Relaxed structures from a DFT study of atomic Si adsorbed on Rh(111) precovered with 10.2 Si per nm²

They can include metastable forms and reference structures, such as a clean host or a free molecule. Learned potentials proposed many of the starting structures, and made any amorphous part.

A slab (Rh100Si17), relaxed in rev-vdW-DF2 with the first 50 atoms held:
117
Lattice="13.4753 0 0 -6.7377 11.67 0 0 0 22.5" pbc="T T F"
Rh 0 1.556 6
Rh 2.695 1.556 6
Rh 5.39 1.556 6
Rh 8.085 1.556 6
Rh 10.78 1.556 6
Rh -1.347 3.89 6
Rh 1.348 3.89 6
Rh 4.043 3.89 6
Rh 6.738 3.89 6
Rh 9.433 3.89 6
Rh -2.695 6.224 6
Rh 0 6.224 6
Rh 2.695 6.224 6
Rh 5.39 6.224 6
Rh 8.085 6.224 6
Rh -4.043 8.558 6
Rh -1.347 8.558 6
Rh 1.348 8.558 6
Rh 4.043 8.558 6
Rh 6.738 8.558 6
Rh -5.39 10.892 6
Rh -2.695 10.892 6
Rh 0 10.892 6
Rh 2.695 10.892 6
Rh 5.39 10.892 6
Rh 1.348 0.778 8.2
Rh 4.043 0.778 8.2
Rh 6.738 0.778 8.2
Rh 9.433 0.778 8.2
Rh 12.128 0.778 8.2
Rh 0 3.112 8.2
Rh 2.695 3.112 8.2
Rh 5.39 3.112 8.2
Rh 8.085 3.112 8.2
Rh 10.78 3.112 8.2
Rh -1.347 5.446 8.2
Rh 1.348 5.446 8.2
Rh 4.043 5.446 8.2
Rh 6.738 5.446 8.2
Rh 9.433 5.446 8.2
Rh -2.695 7.78 8.2
Rh 0 7.78 8.2
Rh 2.695 7.78 8.2
Rh 5.39 7.78 8.2
Rh 8.085 7.78 8.2
Rh -4.043 10.114 8.2
Rh -1.347 10.114 8.2
Rh 1.348 10.114 8.2
Rh 4.043 10.114 8.2
Rh 6.738 10.114 8.2
Rh 12.126 2.327 10.347
Rh -2.697 9.342 10.348
Rh 0.001 0.003 10.371
Rh 2.693 0.003 10.366
Rh 5.391 0.003 10.364
Rh 10.778 0.001 10.36
Rh 1.348 2.332 10.361
Rh 4.047 2.339 10.355
Rh 6.74 2.34 10.377
Rh 9.424 2.332 10.357
Rh -0.011 4.663 10.358
Rh 2.693 4.671 10.363
Rh 5.395 4.656 10.363
Rh 8.081 4.651 10.373
Rh 10.78 4.658 10.371
Rh -4.047 7.011 10.365
Rh -1.355 7.001 10.356
Rh 1.358 7.012 10.37
Rh 4.034 7.006 10.356
Rh 6.735 7.01 10.358
Rh -5.39 9.348 10.367
Rh 0.015 9.34 10.367
Rh 2.681 9.338 10.372
Rh 5.388 9.34 10.357
Rh 1.348 11.66 10.356
Rh 8.086 1.525 12.59
Rh -0.038 1.59 12.632
Rh 2.716 1.577 12.598
Rh 5.371 1.568 12.618
Rh 10.792 1.581 12.616
Rh -1.363 3.895 12.623
Rh 1.323 3.897 12.626
Rh 4.036 3.885 12.621
Rh -0.024 6.21 12.564
Rh 2.686 6.227 12.632
Rh 8.089 6.245 12.571
Rh 5.373 6.254 12.567
Rh -1.383 8.566 12.553
Rh 4.065 8.557 12.604
Rh -2.709 10.882 12.619
Rh 0.003 10.907 12.624
Rh 2.681 10.901 12.622
Rh 5.387 10.885 12.609
Rh 9.444 3.906 12.654
Rh -2.689 6.222 12.667
Rh -4.049 8.559 12.682
Rh 6.735 8.56 12.69
Rh -5.4 10.872 12.673
Rh 6.721 3.918 12.853
Rh 1.335 8.565 12.909
Si 1.359 2.332 14.446
Si -1.268 5.378 14.44
Si 2.735 0.046 14.454
Si 5.351 0.028 14.501
Si 13.409 0.011 14.455
Si 10.796 0.051 14.486
Si 6.797 2.127 14.503
Si 9.425 2.302 14.456
Si 2.678 4.605 14.499
Si 5.231 4.886 14.5
Si 8.305 4.898 14.502
Si 1.218 6.715 14.507
Si 5.293 7.713 14.468
Si 8.093 7.704 14.483
Si -2.58 7.82 14.475
Si -0.307 9.395 14.504
Si 2.951 9.41 14.515

A slab (Rh100Si17), relaxed in rev-vdW-DF2 with the first 50 atoms held:
117
Lattice="13.4753 0 0 -6.7377 11.67 0 0 0 22.5" pbc="T T F"
Rh 0 1.556 6
Rh 2.695 1.556 6
Rh 5.39 1.556 6
Rh 8.085 1.556 6
Rh 10.78 1.556 6
Rh -1.347 3.89 6
Rh 1.348 3.89 6
Rh 4.043 3.89 6
Rh 6.738 3.89 6
Rh 9.433 3.89 6
Rh -2.695 6.224 6
Rh 0 6.224 6
Rh 2.695 6.224 6
Rh 5.39 6.224 6
Rh 8.085 6.224 6
Rh -4.043 8.558 6
Rh -1.347 8.558 6
Rh 1.348 8.558 6
Rh 4.043 8.558 6
Rh 6.738 8.558 6
Rh -5.39 10.892 6
Rh -2.695 10.892 6
Rh 0 10.892 6
Rh 2.695 10.892 6
Rh 5.39 10.892 6
Rh 1.348 0.778 8.2
Rh 4.043 0.778 8.2
Rh 6.738 0.778 8.2
Rh 9.433 0.778 8.2
Rh 12.128 0.778 8.2
Rh 0 3.112 8.2
Rh 2.695 3.112 8.2
Rh 5.39 3.112 8.2
Rh 8.085 3.112 8.2
Rh 10.78 3.112 8.2
Rh -1.347 5.446 8.2
Rh 1.348 5.446 8.2
Rh 4.043 5.446 8.2
Rh 6.738 5.446 8.2
Rh 9.433 5.446 8.2
Rh -2.695 7.78 8.2
Rh 0 7.78 8.2
Rh 2.695 7.78 8.2
Rh 5.39 7.78 8.2
Rh 8.085 7.78 8.2
Rh -4.043 10.114 8.2
Rh -1.347 10.114 8.2
Rh 1.348 10.114 8.2
Rh 4.043 10.114 8.2
Rh 6.738 10.114 8.2
Rh 4.046 2.335 10.349
Rh 5.387 0.001 10.364
Rh 10.781 0.002 10.363
Rh 1.346 2.34 10.363
Rh 6.74 2.334 10.363
Rh 9.429 2.333 10.362
Rh 12.123 2.334 10.352
Rh -0.004 4.67 10.398
Rh 2.697 4.67 10.401
Rh 5.398 4.664 10.354
Rh 8.084 4.654 10.36
Rh 10.769 4.664 10.354
Rh -4.047 7.011 10.366
Rh -1.359 7.007 10.361
Rh 1.347 7.015 10.354
Rh 4.052 7.008 10.363
Rh 6.741 7.01 10.366
Rh -5.393 9.348 10.364
Rh -2.697 9.344 10.362
Rh 0.004 9.342 10.354
Rh 2.687 9.342 10.354
Rh 5.388 9.343 10.362
Rh -4.044 11.661 10.351
Rh 1.346 11.668 10.352
Rh 6.737 11.662 10.351
Rh 8.079 1.527 12.6
Rh -0.015 1.573 12.557
Rh 2.699 1.574 12.552
Rh 5.377 1.568 12.628
Rh 10.781 1.567 12.637
Rh -2.687 6.226 12.623
Rh 0.001 6.231 12.613
Rh 2.682 6.231 12.616
Rh 5.37 6.226 12.618
Rh 8.079 6.235 12.602
Rh -1.369 8.56 12.616
Rh 4.052 8.56 12.618
Rh -2.715 10.886 12.647
Rh 0.006 10.897 12.61
Rh 2.677 10.898 12.611
Rh 5.397 10.885 12.64
Rh -1.371 3.895 12.667
Rh 4.053 3.892 12.674
Rh 6.714 3.914 12.657
Rh 9.443 3.914 12.651
Rh 1.342 8.548 12.669
Rh -4.053 8.554 12.66
Rh 6.737 8.554 12.671
Rh -5.396 10.884 12.668
Rh 1.34 3.875 12.866
Si 6.747 2.303 14.45
Si 9.407 2.308 14.449
Si -0.035 0.09 14.451
Si 2.718 0.098 14.452
Si -0.193 2.894 14.514
Si 2.865 2.889 14.515
Si 8.084 4.77 14.45
Si -1.369 5.474 14.476
Si 4.054 5.478 14.476
Si 1.338 5.702 14.509
Si 8.083 7.711 14.485
Si -2.642 7.823 14.482
Si 5.315 7.817 14.484
Si -0.064 9.342 14.462
Si 2.748 9.342 14.464
Si -1.311 11.66 14.48
Si 4.002 11.654 14.479

A slab (Rh100Si17), relaxed in rev-vdW-DF2 with the first 50 atoms held:
117
Lattice="13.4753 0 0 -6.7377 11.67 0 0 0 22.5" pbc="T T F"
Rh 0 1.556 6
Rh 2.695 1.556 6
Rh 5.39 1.556 6
Rh 8.085 1.556 6
Rh 10.78 1.556 6
Rh -1.347 3.89 6
Rh 1.348 3.89 6
Rh 4.043 3.89 6
Rh 6.738 3.89 6
Rh 9.433 3.89 6
Rh -2.695 6.224 6
Rh 0 6.224 6
Rh 2.695 6.224 6
Rh 5.39 6.224 6
Rh 8.085 6.224 6
Rh -4.043 8.558 6
Rh -1.347 8.558 6
Rh 1.348 8.558 6
Rh 4.043 8.558 6
Rh 6.738 8.558 6
Rh -5.39 10.892 6
Rh -2.695 10.892 6
Rh 0 10.892 6
Rh 2.695 10.892 6
Rh 5.39 10.892 6
Rh 1.348 0.778 8.2
Rh 4.043 0.778 8.2
Rh 6.738 0.778 8.2
Rh 9.433 0.778 8.2
Rh 12.128 0.778 8.2
Rh 0 3.112 8.2
Rh 2.695 3.112 8.2
Rh 5.39 3.112 8.2
Rh 8.085 3.112 8.2
Rh 10.78 3.112 8.2
Rh -1.347 5.446 8.2
Rh 1.348 5.446 8.2
Rh 4.043 5.446 8.2
Rh 6.738 5.446 8.2
Rh 9.433 5.446 8.2
Rh -2.695 7.78 8.2
Rh 0 7.78 8.2
Rh 2.695 7.78 8.2
Rh 5.39 7.78 8.2
Rh 8.085 7.78 8.2
Rh -4.043 10.114 8.2
Rh -1.347 10.114 8.2
Rh 1.348 10.114 8.2
Rh 4.043 10.114 8.2
Rh 6.738 10.114 8.2
Rh 12.126 2.327 10.347
Rh -2.697 9.342 10.349
Rh 0.001 0.003 10.371
Rh 2.693 0.003 10.366
Rh 5.391 0.003 10.364
Rh 10.778 0.001 10.36
Rh 1.348 2.332 10.361
Rh 4.047 2.339 10.355
Rh 6.74 2.34 10.377
Rh 9.425 2.332 10.357
Rh -0.011 4.663 10.358
Rh 2.693 4.671 10.363
Rh 5.395 4.656 10.363
Rh 8.081 4.651 10.373
Rh 10.78 4.658 10.371
Rh -4.047 7.011 10.365
Rh -1.355 7.001 10.357
Rh 1.358 7.012 10.37
Rh 4.034 7.006 10.356
Rh 6.735 7.01 10.358
Rh -5.39 9.348 10.367
Rh 0.015 9.34 10.367
Rh 2.681 9.338 10.372
Rh 5.388 9.34 10.357
Rh 1.348 11.66 10.356
Rh 8.086 1.525 12.59
Rh -0.038 1.59 12.632
Rh 2.716 1.577 12.598
Rh 5.371 1.568 12.618
Rh 10.792 1.581 12.616
Rh -1.363 3.895 12.623
Rh 1.323 3.897 12.626
Rh 4.036 3.885 12.62
Rh -0.024 6.21 12.564
Rh 2.686 6.227 12.632
Rh 8.089 6.245 12.571
Rh 5.373 6.254 12.566
Rh -1.383 8.566 12.554
Rh 4.065 8.557 12.604
Rh -2.709 10.882 12.619
Rh 0.003 10.907 12.624
Rh 2.681 10.901 12.622
Rh 5.387 10.885 12.609
Rh 9.444 3.906 12.654
Rh -2.689 6.222 12.667
Rh -4.049 8.559 12.682
Rh 6.735 8.56 12.69
Rh -5.4 10.872 12.673
Rh 6.721 3.918 12.854
Rh 1.335 8.565 12.907
Si 1.359 2.332 14.446
Si -1.268 5.378 14.44
Si 2.735 0.046 14.454
Si 5.351 0.028 14.501
Si 13.409 0.011 14.455
Si 10.796 0.05 14.486
Si 6.797 2.127 14.503
Si 9.425 2.302 14.456
Si 2.678 4.605 14.499
Si 5.231 4.886 14.5
Si 8.305 4.898 14.502
Si 1.219 6.715 14.506
Si 5.294 7.712 14.468
Si 8.093 7.704 14.483
Si -2.58 7.82 14.475
Si -0.306 9.395 14.503
Si 2.95 9.41 14.515

A slab (Rh100Si17), relaxed in rev-vdW-DF2 with the first 50 atoms held:
117
Lattice="13.4753 0 0 -6.7377 11.67 0 0 0 22.5" pbc="T T F"
Rh 0 1.556 6
Rh 2.695 1.556 6
Rh 5.39 1.556 6
Rh 8.085 1.556 6
Rh 10.78 1.556 6
Rh -1.347 3.89 6
Rh 1.348 3.89 6
Rh 4.043 3.89 6
Rh 6.738 3.89 6
Rh 9.433 3.89 6
Rh -2.695 6.224 6
Rh 0 6.224 6
Rh 2.695 6.224 6
Rh 5.39 6.224 6
Rh 8.085 6.224 6
Rh -4.043 8.558 6
Rh -1.347 8.558 6
Rh 1.348 8.558 6
Rh 4.043 8.558 6
Rh 6.738 8.558 6
Rh -5.39 10.892 6
Rh -2.695 10.892 6
Rh 0 10.892 6
Rh 2.695 10.892 6
Rh 5.39 10.892 6
Rh 1.348 0.778 8.2
Rh 4.043 0.778 8.2
Rh 6.738 0.778 8.2
Rh 9.433 0.778 8.2
Rh 12.128 0.778 8.2
Rh 0 3.112 8.2
Rh 2.695 3.112 8.2
Rh 5.39 3.112 8.2
Rh 8.085 3.112 8.2
Rh 10.78 3.112 8.2
Rh -1.347 5.446 8.2
Rh 1.348 5.446 8.2
Rh 4.043 5.446 8.2
Rh 6.738 5.446 8.2
Rh 9.433 5.446 8.2
Rh -2.695 7.78 8.2
Rh 0 7.78 8.2
Rh 2.695 7.78 8.2
Rh 5.39 7.78 8.2
Rh 8.085 7.78 8.2
Rh -4.043 10.114 8.2
Rh -1.347 10.114 8.2
Rh 1.348 10.114 8.2
Rh 4.043 10.114 8.2
Rh 6.738 10.114 8.2
Rh 12.126 2.327 10.347
Rh -2.697 9.342 10.349
Rh 0.001 0.003 10.371
Rh 2.693 0.003 10.366
Rh 5.391 0.003 10.364
Rh 10.778 0.002 10.36
Rh 1.348 2.332 10.361
Rh 4.047 2.339 10.355
Rh 6.74 2.34 10.377
Rh 9.424 2.332 10.356
Rh -0.01 4.663 10.357
Rh 2.693 4.671 10.363
Rh 5.395 4.655 10.362
Rh 8.08 4.651 10.374
Rh 10.78 4.658 10.37
Rh -4.047 7.01 10.365
Rh -1.355 7.002 10.356
Rh 1.357 7.012 10.37
Rh 4.034 7.007 10.356
Rh 6.736 7.01 10.358
Rh -5.39 9.348 10.367
Rh 0.014 9.341 10.366
Rh 2.682 9.338 10.373
Rh 5.388 9.34 10.357
Rh 1.349 11.66 10.355
Rh 8.086 1.525 12.588
Rh -0.038 1.59 12.632
Rh 2.716 1.578 12.6
Rh 5.371 1.567 12.618
Rh 10.792 1.581 12.616
Rh -1.363 3.895 12.621
Rh 1.323 3.898 12.626
Rh 4.036 3.886 12.62
Rh -0.025 6.21 12.564
Rh 2.686 6.227 12.631
Rh 8.089 6.244 12.571
Rh 5.374 6.254 12.563
Rh -1.383 8.566 12.554
Rh 4.067 8.556 12.61
Rh -2.708 10.882 12.619
Rh 0.003 10.907 12.624
Rh 2.681 10.901 12.623
Rh 5.386 10.885 12.61
Rh 9.445 3.905 12.653
Rh -2.689 6.221 12.668
Rh -4.049 8.558 12.68
Rh 6.736 8.56 12.686
Rh -5.399 10.871 12.675
Rh 6.721 3.918 12.857
Rh 1.335 8.564 12.897
Si 1.359 2.334 14.446
Si -1.268 5.376 14.44
Si 2.735 0.046 14.454
Si 5.35 0.027 14.502
Si 13.408 0.013 14.455
Si 10.796 0.051 14.486
Si 6.798 2.124 14.502
Si 9.425 2.301 14.456
Si 2.679 4.606 14.5
Si 5.23 4.89 14.5
Si 8.308 4.899 14.501
Si 1.221 6.718 14.504
Si 5.301 7.707 14.468
Si 8.091 7.705 14.481
Si -2.581 7.82 14.475
Si -0.301 9.394 14.501
Si 2.943 9.413 14.514

A slab (Rh100Si16), relaxed in rev-vdW-DF2 with the first 50 atoms held:
116
Lattice="13.4753 0 0 -6.7377 11.67 0 0 0 22.5" pbc="T T F"
Rh 0 1.556 6
Rh 2.695 1.556 6
Rh 5.39 1.556 6
Rh 8.085 1.556 6
Rh 10.78 1.556 6
Rh -1.347 3.89 6
Rh 1.348 3.89 6
Rh 4.043 3.89 6
Rh 6.738 3.89 6
Rh 9.433 3.89 6
Rh -2.695 6.224 6
Rh 0 6.224 6
Rh 2.695 6.224 6
Rh 5.39 6.224 6
Rh 8.085 6.224 6
Rh -4.043 8.558 6
Rh -1.347 8.558 6
Rh 1.348 8.558 6
Rh 4.043 8.558 6
Rh 6.738 8.558 6
Rh -5.39 10.892 6
Rh -2.695 10.892 6
Rh 0 10.892 6
Rh 2.695 10.892 6
Rh 5.39 10.892 6
Rh 1.348 0.778 8.2
Rh 4.043 0.778 8.2
Rh 6.738 0.778 8.2
Rh 9.433 0.778 8.2
Rh 12.128 0.778 8.2
Rh 0 3.112 8.2
Rh 2.695 3.112 8.2
Rh 5.39 3.112 8.2
Rh 8.085 3.112 8.2
Rh 10.78 3.112 8.2
Rh -1.347 5.446 8.2
Rh 1.348 5.446 8.2
Rh 4.043 5.446 8.2
Rh 6.738 5.446 8.2
Rh 9.433 5.446 8.2
Rh -2.695 7.78 8.2
Rh 0 7.78 8.2
Rh 2.695 7.78 8.2
Rh 5.39 7.78 8.2
Rh 8.085 7.78 8.2
Rh -4.043 10.114 8.2
Rh -1.347 10.114 8.2
Rh 1.348 10.114 8.2
Rh 4.043 10.114 8.2
Rh 6.738 10.114 8.2
Rh 4.047 2.336 10.349
Rh 12.123 2.329 10.345
Rh 0.002 0.003 10.367
Rh 2.691 0.003 10.365
Rh 5.39 -0.001 10.364
Rh 10.779 0 10.363
Rh 1.346 2.338 10.361
Rh 6.739 2.336 10.378
Rh 9.424 2.332 10.358
Rh 5.389 4.648 10.368
Rh -0.007 4.662 10.372
Rh 2.691 4.671 10.361
Rh 8.078 4.651 10.37
Rh 10.779 4.659 10.369
Rh -4.046 7.01 10.363
Rh -1.352 7.005 10.355
Rh 1.364 7.013 10.375
Rh 4.04 7.007 10.355
Rh 6.735 7.004 10.36
Rh -5.39 9.345 10.365
Rh -2.699 9.342 10.351
Rh 0.015 9.338 10.364
Rh 2.683 9.34 10.368
Rh 5.392 9.341 10.355
Rh 1.347 11.66 10.356
Rh 8.081 1.526 12.594
Rh -0.034 1.595 12.606
Rh 2.707 1.591 12.609
Rh 5.364 1.569 12.615
Rh 10.79 1.58 12.619
Rh -1.365 3.894 12.614
Rh 1.349 3.919 12.636
Rh 4.007 3.886 12.593
Rh -0.018 6.209 12.59
Rh 2.696 6.201 12.595
Rh 5.365 6.25 12.599
Rh 8.087 6.243 12.569
Rh -1.383 8.564 12.554
Rh 4.062 8.557 12.584
Rh -2.715 10.883 12.622
Rh 0.002 10.901 12.623
Rh 2.678 10.896 12.626
Rh 5.39 10.887 12.618
Rh 9.44 3.909 12.656
Rh -2.686 6.222 12.654
Rh -4.05 8.556 12.684
Rh 6.734 8.555 12.68
Rh -5.399 10.869 12.667
Rh 6.709 3.92 12.814
Rh 1.335 8.55 12.884
Si 2.725 0.063 14.447
Si 13.431 0.059 14.441
Si 1.338 2.421 14.407
Si 5.064 4.797 14.439
Si -1.284 5.359 14.438
Si 5.361 0.018 14.491
Si 10.793 0.038 14.484
Si 6.781 2.16 14.49
Si 9.426 2.305 14.454
Si 8.234 4.876 14.484
Si 1.365 6.579 14.451
Si 5.278 7.749 14.464
Si 8.083 7.7 14.481
Si -2.576 7.807 14.472
Si -0.275 9.37 14.494
Si 2.936 9.387 14.502
